Relaxed structures from a DFT study of a free-standing (111) film of 5 cation layers cut from monoclinic (P21/c) HfO2; with 1 × (O replaced by 2 Cl) on each face per 49 Å² cell

They can include metastable forms, forms that only their symmetry keeps from distorting, and reference structures, such as a clean host or a free molecule. Many lattices were held, and may come from another functional. Learned potentials proposed many of the starting structures, and made any amorphous part.

A film (4 Cl, 20 Hf and 38 O atoms), relaxed in r2SCAN+rVV10:
62
Lattice="7.2621 0 0 -3.1046 6.6914 0 0 0 29.8" pbc="T T F"
Cl 3.903 4.309 6.976
Cl -0.468 1.61 7.827
O -1.189 6.126 8.256
O 1.568 5.445 8.471
O 3.469 1.978 8.801
Hf 4.96 0.592 9.243
Hf 1.732 1.1 9.205
Hf 3.175 4.164 9.245
Hf -0.206 4.786 9.371
O 1.263 3.208 9.713
O 5.194 4.097 9.869
O 3.185 6.009 10.292
O 0.145 6.613 10.341
O 5.466 1.613 10.923
O 1.104 0.986 11.171
O 3.228 3.418 11.346
O -0.149 4.375 11.553
Hf 5.211 3.405 11.85
Hf 1.376 2.957 11.991
Hf 6.505 0.229 12.136
Hf -0.474 6.454 12.333
O -2.361 5.483 12.609
O 1.528 6.47 12.779
O -0.475 2.18 12.984
O 2.398 1.534 13.247
O 1.806 3.947 13.738
O 4.651 3.238 13.947
O -0.408 5.617 14.248
O 3.464 6.637 14.394
Hf -2.312 5.168 14.824
Hf 1.585 5.676 14.78
Hf 6.184 2.03 15.02
Hf 2.819 2.538 14.976
O 4.305 1.068 15.406
O 0.914 2.088 15.552
O 3.118 4.468 15.853
O -1.299 3.758 16.063
O -1.892 6.172 16.554
O 0.982 5.525 16.816
O 6.24 1.235 17.022
O 2.867 2.223 17.191
Hf 0.98 1.251 17.467
Hf 4.369 0.785 17.665
Hf -0.87 4.749 17.81
Hf 2.558 4.301 17.95
O 0.655 3.33 18.247
O 4.541 4.288 18.454
O 2.507 0.028 18.63
O 2.303 6.093 18.877
O 0.361 1.093 19.46
O 4.584 1.697 19.508
O 2.574 3.608 19.932
O -0.757 4.498 20.088
Hf 0.712 2.92 20.43
Hf 5.913 0.422 20.557
Hf 4.594 3.542 20.555
Hf -1.226 6.606 20.595
O 4.299 5.727 20.999
O 6.201 2.261 21.329
O 1.695 1.58 21.545
Cl 0.975 6.095 21.973
Cl 3.865 3.395 22.824

A film (4 Cl, 20 Hf and 38 O atoms), relaxed in r2SCAN+rVV10:
62
Lattice="7.2621 0 0 -3.1046 6.6914 0 0 0 29.6" pbc="T T F"
Cl -0.064 3.128 7.009
Cl -0.962 6.199 7.107
O 1.818 5.279 8.256
O -0.27 0.686 8.503
O 3.528 2.073 8.544
Hf 1.607 1.135 8.942
Hf 5.114 0.533 9.017
Hf -0.042 4.573 8.989
Hf 3.239 4.057 9.246
O 1.306 3.106 9.631
O 5.243 4.254 9.58
O -0.012 6.516 9.869
O 2.837 5.78 10.413
O 5.527 1.626 10.695
O 1.108 0.931 10.966
O 3.323 3.272 11.156
O -0.091 4.354 11.3
Hf 5.304 3.394 11.673
Hf 1.398 2.901 11.825
Hf 6.5 0.209 11.96
Hf -0.458 6.415 11.999
O -2.349 5.451 12.374
O 1.476 6.6 12.615
O -0.445 2.22 12.79
O 2.346 1.467 13.066
O 1.891 3.973 13.478
O 4.669 3.216 13.718
O -0.397 5.532 13.958
O 3.47 6.641 14.16
Hf 1.559 5.685 14.542
Hf -2.303 5.17 14.589
Hf 2.829 2.53 14.748
Hf 6.188 2.034 14.815
O 4.303 1.068 15.204
O 0.911 2.147 15.343
O 3.122 4.476 15.623
O -1.331 3.757 15.856
O -1.845 6.203 16.29
O 0.977 5.527 16.583
O 6.252 1.217 16.794
O 2.873 2.236 16.968
Hf 0.988 1.264 17.242
Hf 4.367 0.79 17.438
Hf -0.867 4.763 17.582
Hf 2.557 4.312 17.711
O 0.649 3.339 18.021
O 4.535 4.337 18.229
O 2.506 0.043 18.402
O 2.282 6.096 18.658
O 0.361 1.102 19.231
O 4.598 1.722 19.265
O 2.576 3.609 19.696
O -0.757 4.513 19.86
Hf 0.711 2.933 20.201
Hf 5.911 0.436 20.327
Hf 4.591 3.559 20.324
Hf -1.232 6.618 20.369
O 4.293 5.741 20.776
O 6.198 2.275 21.098
O 1.69 1.592 21.319
Cl 0.971 6.116 21.746
Cl 3.861 3.406 22.591

A film (4 Cl, 20 Hf and 38 O atoms), relaxed in r2SCAN+rVV10:
62
Lattice="7.2621 0 0 -3.1046 6.6914 0 0 0 29.3" pbc="T T F"
Cl -0.171 3.109 7.004
Cl -0.933 6.201 7.078
O 1.816 5.248 8.234
O -0.257 0.639 8.482
O 3.533 2.053 8.521
Hf 1.616 1.106 8.925
Hf 5.122 0.508 8.991
Hf -0.045 4.55 8.971
Hf 3.241 4.032 9.225
O 1.302 3.078 9.601
O 5.237 4.252 9.57
O -0.008 6.497 9.851
O 2.824 5.754 10.396
O 5.542 1.612 10.663
O 1.111 0.908 10.948
O 3.323 3.234 11.132
O -0.088 4.332 11.277
Hf 5.301 3.374 11.661
Hf 1.397 2.88 11.802
Hf 6.501 0.192 11.93
Hf -0.463 6.393 11.975
O -2.352 5.43 12.348
O 1.468 6.598 12.588
O -0.442 2.204 12.771
O 2.319 1.436 13.068
O 1.909 3.958 13.443
O 4.669 3.2 13.699
O -0.395 5.482 13.924
O 3.472 6.627 14.114
Hf 1.558 5.669 14.499
Hf -2.308 5.168 14.568
Hf 2.823 2.514 14.731
Hf 6.219 2.013 14.801
O 4.305 1.055 15.185
O 0.909 2.2 15.375
O 3.108 4.482 15.6
O -1.395 3.724 15.857
O -1.805 6.246 16.232
O 0.956 5.479 16.529
O 6.309 1.085 16.712
O 2.866 2.252 16.952
Hf 0.978 1.289 17.325
Hf 4.381 0.799 17.37
Hf -0.882 4.802 17.498
Hf 2.476 4.308 17.639
O 0.604 3.35 18.023
O 4.454 4.448 18.168
O 2.508 0.082 18.353
O 2.236 6.07 18.636
O 4.952 1.929 18.904
O 0.523 1.185 19.449
O 2.54 3.431 19.731
O -0.787 4.604 19.698
Hf 4.536 3.65 20.075
Hf 5.761 0.483 20.308
Hf 0.56 3.132 20.329
Hf -1.1 6.575 20.376
O 3.877 0.351 20.817
O 4.244 5.63 20.778
O 5.961 2.434 21.065
Cl 1.45 1.484 22.22
Cl 0.674 4.576 22.296
